Relaxed structures: amorphous SiO2/HfO2 with an oxide layer of 50% Te and 50% V

Each slab has the added oxide between SiO2 below and HfO2 above. Learned potentials melted, quenched and relaxed it. DFT then relaxed only its middle, for up to 12 steps.

A slab (Hf24O114Si24Te4V4), relaxed in r2SCAN:
170
Lattice="10.5 0 0 0 10.5 0 0 0 30" pbc="T T F"
O 6.418 1.572 5.339
O 4.098 6.416 5.34
O 6.151 4.342 5.365
O 1.29 6.825 5.384
O 8.534 3.008 5.512
O 9.166 7.465 5.484
O 7.341 9.453 5.646
O 0.769 2.7 5.911
Si 6.956 3.012 5.908
O 6.619 6.899 5.916
O 4.811 10.078 5.904
O 10.021 4.987 5.973
Si 5.498 5.743 5.972
Si 6.309 0.128 6.098
Si 10.364 6.546 6.114
Si 2.75 7.057 6.079
Si 7.791 7.989 6.199
Si 9.867 3.431 6.319
O 2.774 8.665 6.31
O 2.642 0.963 6.369
Si 3.431 10.082 6.732
Si 2.055 2.389 6.867
O 3.116 3.634 6.887
O 6.863 2.955 7.541
O 5.06 5.32 7.478
O 2.64 6.227 7.473
O 6.517 0.387 7.683
O 10.346 6.828 7.725
Si 3.524 4.917 7.832
O 8.091 8.083 7.806
O 9.66 3.035 7.894
O 3.594 10.123 8.339
O 1.585 2.335 8.425
Si 6.589 1.735 8.569
Si 9.029 7.041 8.645
O 8.13 5.674 8.819
Si 0.084 2.504 9.099
O 5.194 1.964 9.399
O 3.358 4.721 9.412
O 10.045 1.157 9.742
O 7.67 1.522 9.736
Si 3.294 9.775 9.867
O 5.911 4.498 10.009
Si 7.195 5.45 10.102
O 9.521 7.588 10.072
O 0.014 3.67 10.236
O 1.774 9.373 10.187
O 6.571 6.95 10.344
O 4.332 8.623 10.403
Si 4.427 4.712 10.614
O 3.41 0.697 10.703
Si 8.78 0.676 10.756
Si 4.581 1.844 10.873
O 7.755 9.815 10.957
Si 5.279 7.522 11.144
O 8.139 4.74 11.211
O 4.1 3.324 11.41
Si 9.711 4.384 11.428
O 4.413 6.136 11.453
Si 9.895 7.305 11.629
Si 1.015 9.568 11.627
O 10.104 10.273 11.6
O 10.413 5.79 11.745
O 5.187 1.115 12.226
O 8.408 1.511 12.175
O 0.705 8.072 12.168
Si 7.514 8.973 12.31
O 5.993 8.316 12.387
O 8.582 7.743 12.495
O 2.155 10.086 12.714
O 9.889 3.486 12.765
V 3.721 0.386 13.048
O 7.676 9.955 13.645
Si 8.46 0.927 13.667
O 3.057 1.918 13.698
O 1.617 4.301 13.94
O 9.992 0.62 14.242
O 4.465 4.388 14.284
O 4.344 10.079 14.255
V 3.016 3.42 14.465
O 9.528 5.573 14.513
Te 10.302 3.881 14.566
O 7.926 1.925 14.843
Te 10.443 9.684 15.458
Te 4.822 5.747 15.66
O 2.748 3.078 16.055
O 3.073 5.726 16.207
O 7.755 7.491 16.247
O 8.716 10.075 16.36
Hf 9.211 6.071 16.491
Te 6.99 9.229 16.474
O 0.74 0.379 16.629
O 0.42 4.805 16.55
O 8.3 4.24 16.73
O 0.104 7.75 16.743
Hf 8.004 2.303 16.826
O 5.59 4.438 16.761
O 6.582 0.854 17.183
Hf 2.015 4.384 17.57
O 5.264 7.208 17.762
O 9.457 1.89 18.262
O 1.942 9.413 18.434
O 9.368 6.421 18.517
O 6.951 9.108 18.456
O 4.527 2.3 18.641
O 1.731 2.552 18.606
O 3.701 4.916 18.626
Hf 0.671 0.761 18.66
Hf 0.508 7.735 18.705
Hf 5.545 4.106 18.767
O 1.499 5.976 18.849
O 9.902 9.522 18.798
O 7.093 2.768 18.931
Hf 5.776 0.719 19.096
V 5.937 7.445 19.249
O 4.48 9.5 19.245
O 6.744 5.745 19.309
V 2.891 9.452 19.888
Hf 8.679 2.327 20.164
Hf 8.573 9.444 20.242
O 2.164 0.552 20.256
O 7.419 0.598 20.282
Hf 3.208 2.48 20.262
Hf 2.963 5.763 20.314
Hf 8.555 6.063 20.261
O 2.244 7.926 20.395
O 4.763 7.177 20.454
O 7.356 7.821 20.481
O 9.998 0.811 20.619
O 9.329 4.201 20.555
O 4.747 4.132 20.696
O 9.93 7.663 20.66
O 4.739 1.036 20.783
O 2.097 4.106 20.787
O 3.512 2.461 22.34
O 8.762 2.461 22.343
O 3.512 5.963 22.34
O 8.762 5.961 22.342
O 3.513 9.461 22.34
O 8.762 9.459 22.342
O 0.789 2.458 22.542
O 6.041 2.46 22.538
O 0.79 5.957 22.541
O 6.041 5.959 22.537
O 0.791 9.458 22.539
O 6.04 9.46 22.537
Hf 4.929 0.711 22.824
Hf 10.179 0.706 22.827
Hf 4.929 4.21 22.823
Hf 10.178 4.207 22.828
Hf 4.928 7.71 22.823
Hf 10.178 7.707 22.828
Hf 2.265 2.457 23.927
Hf 7.515 2.458 23.928
Hf 2.266 5.957 23.927
Hf 7.515 5.959 23.928
Hf 2.267 9.456 23.926
Hf 7.514 9.459 23.927
O 3.562 0.709 24.297
O 6.37 0.71 24.349
O 8.811 0.708 24.3
O 3.561 4.209 24.295
O 8.81 4.21 24.301
O 3.562 7.71 24.299
O 6.37 7.71 24.349
O 8.811 7.71 24.302
O 1.121 0.706 24.353
O 1.12 4.208 24.355
O 6.37 4.211 24.351
O 1.122 7.707 24.352

A slab (Hf24O114Si24Te4V4), relaxed in r2SCAN:
170
Lattice="10.5 0 0 0 10.5 0 0 0 30" pbc="T T F"
O 2.559 4.74 5.203
O 4.433 6.752 5.216
O 5.259 4.156 5.272
O 10.474 4.151 5.54
O 2.59 8.597 5.649
Si 4.066 5.213 5.65
O 5.133 9.379 5.712
O 5.955 1.586 5.757
O 10.284 9.016 5.927
O 7.864 3.404 5.95
Si 6.244 3.152 6.137
Si 4.122 8.143 6.056
Si 1.242 4.993 6.154
O 0.971 6.608 6.186
O 7.634 10.082 6.214
Si 6.064 0.06 6.371
Si 1.165 8.214 6.357
Si 9.262 3.897 6.614
Si 8.955 9.348 6.853
O 3.843 5.244 7.249
O 9.126 5.378 7.256
O 8.441 7.936 7.427
O 5.896 3.523 7.683
O 1.379 4.453 7.706
O 4.256 7.725 7.654
O 9.848 2.943 7.829
O 5.434 0.229 7.87
O 1.408 8.662 7.89
O 6.817 6.023 8.03
Si 8.358 6.497 8.107
O 9.446 10.3 8.067
Si 3.867 6.323 8.443
Si 6.134 4.733 8.744
Si 0.545 3.571 8.803
O 2.595 6.689 9.312
Si 1.611 7.979 9.336
Si 5.638 0.031 9.439
Si 8.615 0.101 9.489
O 4.859 5.468 9.45
O 7.133 9.916 9.539
O 1.575 2.573 9.567
O 8.599 6.454 9.693
O 7.261 4.086 9.759
O 8.339 1.667 9.869
O 0.007 4.65 9.894
O 5.48 1.526 10.024
O 0.32 7.349 9.99
O 2.046 9.148 10.292
O 4.557 9.672 10.269
Si 9.97 6.082 10.437
O 9.364 9.876 10.735
Si 7.827 2.945 10.77
Si 2.321 2.411 11.026
Si 3.186 9.841 11.151
O 2.6 0.85 11.292
O 3.817 3.074 11.268
Si 5.174 2.169 11.467
O 9.116 3.255 11.714
O 6.574 2.891 11.839
O 9.836 6.115 12.03
O 1.319 3.136 12.063
Si 8.753 9.582 12.209
O 7.701 8.374 12.328
O 3.332 9.064 12.547
O 4.993 1.005 12.587
Si 10.355 3.101 12.755
O 8.119 0.475 12.901
O 5.579 6.222 13.05
O 9.992 9.585 13.32
O 10.35 1.739 13.595
Si 9.739 5.815 13.614
O 10.247 4.299 13.833
Hf 6.946 7.476 13.908
Si 9.413 0.501 13.956
Te 4.403 5.192 14.061
O 8.258 6.077 14.168
O 3.173 6.606 14.33
O 0.231 6.797 14.434
Te 5.399 1.104 14.482
Hf 3.369 8.753 14.46
O 4.898 2.825 14.71
O 3.804 0.177 14.825
O 5.209 8.103 15.093
O 7.677 8.964 15.067
O 9.121 0.579 15.536
O 5.558 5.366 15.638
O 1.8 8.483 15.679
Te 1.278 6.709 16.02
Te 8.409 9.63 16.646
V 5.106 8.079 16.973
O 4.519 9.541 17.121
O 3.934 3.903 17.158
V 5.439 4.378 17.179
O 10.414 7.117 17.229
O 3.772 6.987 17.339
O 6.872 7.804 17.316
O 7.065 0.24 17.359
O 6.552 3.058 17.368
O 10.398 2.371 17.715
O 5.7 5.407 18.733
O 1.095 0.302 18.895
Hf 6.742 1.626 18.896
V 0.006 1.637 19.108
O 1.72 5.656 19.118
O 8.755 5.78 19.129
O 1.683 8.218 19.056
O 8.807 8.394 19.071
O 8.808 0.935 19.223
O 5.204 8.009 19.186
O 4.977 0.577 19.267
O 2.199 2.616 19.255
O 5.005 2.913 19.3
Hf 10.468 7.082 19.309
Hf 7.148 7.155 19.266
Hf 3.315 7.11 19.353
V 3.62 2.008 19.944
O 7.249 3.257 20.231
O 10.413 3.233 20.273
Hf 1.694 4.317 20.552
Hf 5.4 4.446 20.576
Hf 8.785 4.46 20.607
Hf 5.25 9.568 20.602
Hf 1.574 9.666 20.555
Hf 8.757 9.812 20.602
O 7.03 8.528 20.794
O 3.416 8.608 20.818
O 3.665 5.727 20.881
O 10.454 8.483 20.878
O 6.946 0.529 20.958
O 3.278 0.634 21.038
O 0.051 5.704 21.05
O 6.962 5.763 21.042
O 10.484 0.536 21.13
O 3.561 3.23 21.194
O 1.74 4.639 22.7
O 5.241 4.639 22.7
O 8.742 4.638 22.699
O 1.741 9.887 22.702
O 5.24 9.888 22.702
O 8.743 9.888 22.702
O 1.741 1.913 22.894
O 5.241 1.914 22.896
O 8.739 1.914 22.894
O 1.74 7.165 22.892
O 5.241 7.165 22.895
O 8.74 7.164 22.894
Hf 3.49 0.798 23.185
Hf 6.99 0.799 23.185
Hf 10.489 0.799 23.183
Hf 3.49 6.05 23.182
Hf 6.99 6.05 23.183
Hf 10.49 6.049 23.182
Hf 1.741 3.385 24.283
Hf 5.241 3.385 24.283
Hf 8.74 3.386 24.283
Hf 1.741 8.635 24.284
Hf 5.242 8.635 24.285
Hf 8.742 8.635 24.285
O 3.491 2.238 24.709
O 6.99 2.237 24.712
O 10.49 2.238 24.706
O 3.49 4.679 24.657
O 6.992 4.678 24.656
O 10.489 4.679 24.657
O 3.49 7.487 24.709
O 6.991 7.487 24.71
O 10.491 7.487 24.708
O 3.49 9.929 24.66
O 6.99 9.928 24.659
O 10.491 9.929 24.659

A slab (Hf24O114Si24Te4V4), relaxed in r2SCAN:
170
Lattice="10.5 0 0 0 10.5 0 0 0 30" pbc="T T F"
O 8.712 0.802 5.295
O 0.924 1.578 5.41
O 3.571 0.845 5.462
O 9.361 3.34 5.537
O 3.072 6.178 5.451
O 2.744 3.464 5.551
O 8.337 8.736 5.737
O 6.132 10.405 5.694
Si 9.87 1.815 5.875
O 0.664 5.128 5.859
O 8.807 6.131 5.947
O 4.128 8.732 5.921
Si 2.43 1.911 5.979
Si 7.721 10.218 6.039
Si 2.249 4.91 6.099
Si 4.583 10.281 6.22
Si 9.651 4.77 6.281
Si 3.612 7.319 6.507
Si 8.448 7.494 6.777
O 4.711 6.505 7.386
O 9.931 1.533 7.479
O 7.008 7.413 7.471
O 2.352 7.602 7.517
O 2.51 1.845 7.606
O 2.392 4.998 7.724
O 7.852 10.403 7.651
O 4.439 0.126 7.823
O 9.295 4.494 7.854
O 7.606 2.42 8.147
O 9.434 7.773 8.055
O 6.715 4.896 8.235
Si 6.062 6.389 8.246
Si 8.604 1.15 8.332
Si 3.667 1.329 8.625
Si 7.96 3.932 8.606
Si 2.115 6.365 8.556
O 4.771 2.489 9.001
O 0.73 6.601 9.342
Si 10.027 7.664 9.525
O 3.149 6.393 9.822
O 5.747 6.812 9.772
O 3.119 0.515 9.892
O 8.878 0.772 9.851
O 10.426 9.123 10.142
O 8.226 3.882 10.233
Si 4.408 3.048 10.52
O 8.903 7.04 10.496
Si 4.518 6.147 10.594
Si 10.018 0.071 10.748
O 0.762 1.095 10.726
O 4.83 4.573 10.724
O 2.796 2.855 10.82
Si 2.312 1.305 11.04
O 5.141 2.061 11.569
Si 8.424 3.801 11.854
O 4.558 6.805 12.094
Si 8.758 6.862 12.093
O 9.456 0.111 12.273
O 9.621 2.782 12.31
O 8.778 5.289 12.409
O 7.27 7.54 12.447
O 2.72 0.698 12.465
O 7.123 3.357 12.697
O 9.917 7.669 12.835
Si 9.679 1.426 13.232
V 5.666 2.457 13.219
V 5.721 7.503 13.19
O 5.209 9.058 13.724
O 1.474 9.178 13.656
Si 1.937 0.217 13.791
O 0.65 1.22 13.943
O 4.645 3.504 13.867
O 5.618 1.029 14.163
O 8.508 1.541 14.328
O 5.963 6.591 14.554
Te 0.101 8.142 14.617
O 1.125 6.656 14.786
O 3.073 0.298 14.984
O 8.73 6.799 15.245
O 1.921 3.762 15.392
Te 4.762 10.025 15.399
Te 0.163 4.623 15.463
O 3.964 8.292 15.909
Si 8.667 1.796 15.954
V 7.223 6.844 15.958
O 9.591 3.124 16.154
O 3.804 5.585 16.239
O 9.536 0.457 16.325
Te 3.486 3.762 16.49
O 6.882 8.303 16.744
O 7.292 1.848 16.766
O 7.054 5.512 16.924
O 1.015 9.245 16.968
Si 0.396 0.215 17.128
O 1.398 1.472 17.147
O 0.393 5.354 17.103
V 3.919 7.145 17.32
O 2.394 7.072 18.063
O 2.705 3.785 18.234
O 4.633 8.33 18.425
O 4.826 6.034 18.487
O 7.917 0.03 18.725
O 5.402 0.312 18.741
O 5.444 3.463 18.721
O 8.013 3.624 18.749
O 0.034 0.176 18.775
Hf 6.863 1.864 18.81
Hf 6.754 5.187 19.015
Hf 1.192 5.404 19.04
O 0.006 7.148 18.984
O 7.454 7.127 19.044
Hf 6.656 9.011 19.001
O 0.306 3.57 19.056
Hf 1.316 8.804 19.107
O 2.525 0.007 19.234
Hf 1.448 1.856 19.163
Hf 4.179 0.275 20.334
Hf 4.17 3.717 20.279
O 2.888 5.374 20.265
Hf 4.178 7.073 20.294
Hf 9.199 0.1 20.389
O 2.98 2.118 20.409
Hf 9.281 3.587 20.378
Hf 9.088 7.128 20.418
O 2.657 8.236 20.431
O 8.132 1.849 20.485
O 8.142 5.307 20.584
O 8.04 8.92 20.625
O 5.367 8.913 20.744
O 0.181 1.753 20.819
O 5.444 1.894 20.8
O 5.491 5.329 20.795
O 0.14 5.389 20.809
O 0.106 8.984 20.779
O 4.27 0.124 22.469
O 9.523 0.118 22.468
O 4.271 3.611 22.46
O 9.525 3.63 22.46
O 4.276 7.101 22.466
O 9.528 7.129 22.458
O 6.8 3.62 22.648
O 6.801 7.117 22.649
O 1.549 0.12 22.674
O 6.795 0.121 22.663
O 1.548 3.623 22.662
O 1.555 7.123 22.659
Hf 5.679 1.872 22.95
Hf 0.435 5.375 22.945
Hf 5.68 5.367 22.944
Hf 5.687 8.866 22.947
Hf 0.436 1.873 22.952
Hf 0.436 8.87 22.957
Hf 8.267 0.122 24.048
Hf 3.02 3.619 24.049
Hf 8.264 3.625 24.04
Hf 8.269 7.12 24.04
Hf 3.02 0.118 24.058
Hf 3.019 7.114 24.051
O 4.31 1.871 24.426
O 9.556 1.879 24.414
O 4.309 5.358 24.42
O 9.556 5.379 24.411
O 4.311 8.862 24.414
O 9.559 8.871 24.424
O 1.869 1.873 24.482
O 7.117 1.878 24.473
O 1.866 5.373 24.478
O 7.115 5.371 24.469
O 1.871 8.865 24.488
O 7.12 8.868 24.472

A slab (Hf24O114Si24Te4V4), relaxed in r2SCAN:
170
Lattice="10.5 0 0 0 10.5 0 0 0 30" pbc="T T F"
O 4.519 5.859 5.24
O 4.384 8.617 5.341
O 6.736 7.377 5.379
O 4.951 3.143 5.574
O 8.844 5.83 5.717
O 5.227 0.574 5.776
Si 5.155 7.275 5.763
O 8.979 3.137 5.916
O 2.621 10.382 6.028
O 0.638 4.596 6.173
Si 4.517 4.554 6.231
Si 4.161 9.939 6.248
Si 8.043 7.101 6.313
O 8.569 0.456 6.422
Si 9.541 4.578 6.432
O 9.036 8.365 6.375
O 1.422 2.11 6.483
Si 5.426 1.963 6.591
Si 8.461 1.982 6.938
O 3.075 4.313 6.924
Si 1.624 3.633 7.038
Si 1.598 0.597 7.064
O 6.899 2.22 7.157
Si 9.264 9.726 7.212
O 5.689 4.797 7.338
O 0.322 10.137 7.257
O 5.017 7.252 7.389
O 7.51 6.721 7.811
O 4.508 1.939 7.945
O 4.37 9.854 7.887
O 9.303 4.631 8.066
Si 6.006 6.187 8.11
O 9.339 2.092 8.319
O 2.257 0.732 8.543
O 1.1 3.578 8.591
Si 3.866 0.668 8.729
O 8.564 9.489 8.679
Si 10.008 3.449 8.951
O 5.647 5.95 9.653
O 9.606 6.578 10.208
Si 8.255 9.412 10.228
O 4.285 0.678 10.281
O 9.84 3.438 10.529
O 7.344 8.123 10.57
O 3.334 5.268 10.863
O 7.965 0.3 11.083
Si 4.926 5.637 11.063
V 8.584 6.983 11.335
O 9.503 9.038 11.297
O 7.624 5.55 11.646
Si 3.759 0.488 11.812
O 2.142 0.586 11.776
O 5.493 4.302 11.8
Te 7.323 3.626 11.886
O 0.789 5.201 11.853
Si 10.447 3.818 11.995
Si 2.29 5.76 11.998
O 4.998 6.966 12.014
O 2.438 7.397 12.025
O 4.184 9.493 12.277
Si 8.922 10.21 12.345
O 0.992 2.761 12.571
Si 3.867 7.966 12.621
O 10.137 0.598 12.849
O 4.42 1.613 12.795
Si 1.156 1.19 12.918
O 9.088 3.87 12.889
O 9.403 7.138 12.945
O 6.752 2.747 13.516
O 2.824 5.257 13.494
O 7.919 9.678 13.471
Si 5.435 1.913 14.042
O 1.909 0.887 14.29
O 3.779 7.769 14.26
O 7.578 6.026 14.473
O 1.092 7.053 14.461
O 5.829 0.431 14.571
Te 9.66 6.212 14.567
V 2.628 6.487 14.743
Si 7.039 9.855 14.843
O 4.84 2.813 15.305
O 6.4 8.403 15.315
O 1.641 3.171 15.747
O 5.255 5.443 15.725
V 6.621 6.633 15.716
O 9.402 7.669 15.701
O 7.955 0.01 15.941
O 0.056 0.812 16.172
Te 1.822 1.35 16.218
O 8.702 3.635 16.328
O 2.619 5.889 16.284
Si 4.947 4 16.435
O 0.005 5.485 17.047
O 7.535 6.384 17.032
Hf 9.204 0.049 17.446
Hf 1.6 4.341 17.395
O 6.18 3.776 17.526
O 3.795 4.027 17.6
V 7.906 3.387 17.669
Hf 9.784 7.23 17.698
O 2.769 9.051 17.831
Te 4.604 9.165 17.779
O 0.151 9.082 17.933
O 8.005 1.712 18.102
O 1.274 2.242 18.058
O 8.092 8.986 18.138
O 4.975 7.365 18.181
O 4.899 1.837 18.9
O 1.062 6.953 18.952
O 8.499 3.936 19.258
O 1.554 4.21 19.415
O 8.723 6.958 19.402
Hf 1.462 9.006 19.539
O 9.466 0.306 19.559
Hf 4.845 3.823 19.591
O 4.814 9.508 19.634
O 2.141 0.298 19.985
Hf 1.52 2.176 20.076
O 6.196 5.362 20.077
Hf 8.354 9.026 20.083
O 3.668 5.414 20.195
Hf 4.947 7.033 20.222
Hf 8.381 1.852 20.25
O 7.08 0.208 20.492
Hf 5.164 0.84 20.474
Hf 1.596 5.909 20.495
Hf 8.367 5.536 20.612
O 2.951 7.881 20.707
O 6.468 2.744 20.789
O 3.395 2.762 20.803
O 10.264 8.585 20.811
O 10.176 2.564 20.865
O 6.705 7.984 20.856
O 10.232 5.349 21.031
O 1.426 6.804 22.435
O 4.919 6.799 22.439
O 8.418 6.8 22.436
O 1.429 1.548 22.46
O 4.922 1.545 22.461
O 8.416 1.545 22.462
O 1.426 4.074 22.645
O 1.428 9.331 22.633
O 4.931 9.328 22.636
O 8.426 9.329 22.634
O 4.921 4.072 22.655
O 8.422 4.071 22.65
Hf 3.173 2.956 22.947
Hf 6.671 2.958 22.948
Hf 10.174 2.959 22.942
Hf 3.178 8.211 22.915
Hf 6.676 8.21 22.917
Hf 10.177 8.214 22.913
Hf 1.429 0.29 24.037
Hf 4.929 0.29 24.04
Hf 8.426 0.289 24.039
Hf 1.425 5.552 24.024
Hf 4.922 5.552 24.031
Hf 8.423 5.552 24.026
O 3.175 1.584 24.421
O 6.671 1.586 24.423
O 10.175 1.585 24.412
O 3.171 6.844 24.392
O 6.671 6.844 24.394
O 10.173 6.844 24.385
O 3.17 4.402 24.467
O 6.674 4.404 24.466
O 10.176 4.404 24.46
O 3.179 9.64 24.451
O 6.68 9.641 24.456
O 10.178 9.642 24.451

A slab (Hf24O114Si24Te4V4), relaxed in r2SCAN:
170
Lattice="10.5 0 0 0 10.5 0 0 0 30" pbc="T T F"
O 7.79 6.24 5.248
O 10.41 6.859 5.238
O 4.939 6.402 5.3
O 6.233 4.165 5.473
O 9.533 4.225 5.578
O 2.525 7.428 5.623
O 0.733 9.463 5.609
O 2.498 0.951 5.788
Si 6.339 5.727 5.803
Si 9.263 5.832 5.831
O 10.414 1.648 5.895
O 7.831 2.153 5.87
O 5.089 1.95 6.032
Si 0.988 7.881 5.958
Si 1.001 0.464 6.236
Si 6.422 2.822 6.341
Si 9.294 2.764 6.304
Si 3.802 6.824 6.415
Si 3.625 1.691 6.7
O 2.949 3.075 7.186
O 3.467 5.588 7.448
O 6.349 5.993 7.41
O 4.55 7.909 7.38
O 9.305 6.053 7.455
O 0.857 7.606 7.561
O 0.977 0.293 7.842
O 1.061 4.887 7.798
O 3.947 0.714 7.933
O 9.174 3.035 7.928
O 6.599 3.22 7.928
O 7.126 8.416 7.885
Si 2.572 4.368 8.061
Si 5.906 7.375 8.115
Si 0.24 6.236 8.191
O 9.079 9.995 8.573
O 6.504 0.295 8.678
Si 7.905 3.385 8.905
Si 7.565 9.588 8.904
Si 4.984 0.565 9.137
Si 0.068 10.366 9.088
O 7.931 4.967 9.325
O 2.727 3.984 9.61
O 5.835 6.834 9.658
O 0.153 6.274 9.83
O 0.895 9.225 9.905
O 4.531 9.776 10.001
O 10.378 1.11 10.088
O 4.85 1.888 10.064
Si 6.991 5.851 10.3
O 7.814 2.683 10.378
O 7.464 9.321 10.484
O 7.991 6.892 11.053
Si 2.341 3.847 11.18
O 6.331 4.716 11.262
Si 0.479 6.195 11.439
Si 1.395 9.054 11.442
O 1.234 2.711 11.53
Si 0.345 1.36 11.606
O 1.841 5.315 11.634
Si 4.293 9.672 11.595
Si 4.612 2.065 11.661
Si 7.118 3.364 11.715
O 2.964 8.766 11.75
O 3.667 3.335 11.952
O 0.641 7.724 11.991
O 4 0.665 12.211
Te 7.396 8.369 12.173
O 1.081 10.489 12.15
O 6.058 2.316 12.335
O 5.599 9.12 12.348
O 9.936 5.476 12.445
O 9.604 1.526 12.598
O 8.116 3.725 12.941
O 6.47 6.896 13.055
Si 9.073 4.866 13.677
Hf 9.263 1.962 14.447
O 8.308 5.979 14.515
O 9.814 3.886 14.743
V 6.726 6.849 14.82
O 7.408 1.657 14.986
O 4.939 6.668 15.022
O 7.115 8.379 15.093
O 0.903 2.125 15.237
O 9.838 0.109 15.286
Te 6.063 0.359 15.509
O 5.476 4.073 15.844
Te 1.028 0.4 16.006
Te 3.596 7.601 15.965
O 4.322 9.279 16.066
O 4.833 1.519 16.42
O 2.879 3.633 16.391
V 4.51 3.24 16.776
O 6.99 6.203 16.782
Hf 0.928 3.597 17.015
O 6.999 0.033 17.054
O 0.54 5.426 17.076
O 4.154 6.772 17.526
O 0.469 1.291 17.575
V 7.13 6.503 18.386
O 4.731 3.757 18.502
O 9.872 3.674 18.59
O 6.889 8.153 18.673
O 1.482 9.351 18.8
O 2.955 1.186 18.887
O 1.991 4.05 18.853
O 8.798 6.343 18.967
O 1.929 6.644 19.03
O 9.043 9.338 18.966
Hf 7.186 10.393 19.04
Hf 0.221 5.567 19.13
Hf 3.649 5.652 19.134
Hf 0.041 0.123 19.331
O 5.17 9.667 19.277
O 5.782 5.932 19.397
O 8.62 1.294 19.528
O 5.854 1.458 19.638
V 4.123 0.532 19.862
Hf 9.216 2.99 20.373
Hf 5.491 3.254 20.422
Hf 1.891 8.228 20.385
O 0.499 1.762 20.502
Hf 2.128 2.892 20.528
O 3.802 7.228 20.511
O 0.16 7.056 20.643
Hf 5.703 7.95 20.558
Hf 8.905 8.027 20.576
O 7.367 3.838 20.749
O 0.333 4.339 20.914
O 3.756 4.442 20.892
O 0.221 9.572 21.034
O 7.249 9.561 20.952
O 3.393 9.851 20.956
O 3.894 1.922 21.051
O 7.324 6.981 21.123
O 2.023 3.219 22.603
O 5.521 3.218 22.603
O 9.022 3.218 22.605
O 2.02 8.468 22.605
O 5.522 8.468 22.607
O 9.022 8.468 22.607
O 2.023 0.493 22.799
O 5.524 0.493 22.799
O 9.022 0.492 22.804
O 2.025 5.744 22.797
O 5.521 5.743 22.8
O 9.023 5.742 22.803
Hf 0.274 4.63 23.087
Hf 3.773 4.629 23.088
Hf 7.271 4.63 23.088
Hf 0.273 9.879 23.091
Hf 3.772 9.88 23.088
Hf 7.272 9.879 23.093
Hf 2.024 1.966 24.186
Hf 5.523 1.964 24.187
Hf 9.022 1.964 24.188
Hf 2.024 7.213 24.187
Hf 5.522 7.214 24.189
Hf 9.024 7.214 24.189
O 0.273 0.817 24.614
O 3.774 0.817 24.613
O 7.272 0.817 24.618
O 0.273 3.256 24.558
O 3.772 3.257 24.56
O 7.268 3.256 24.559
O 0.276 6.064 24.612
O 3.773 6.066 24.616
O 7.271 6.067 24.613
O 0.273 8.504 24.561
O 3.769 8.507 24.558
O 7.272 8.507 24.564
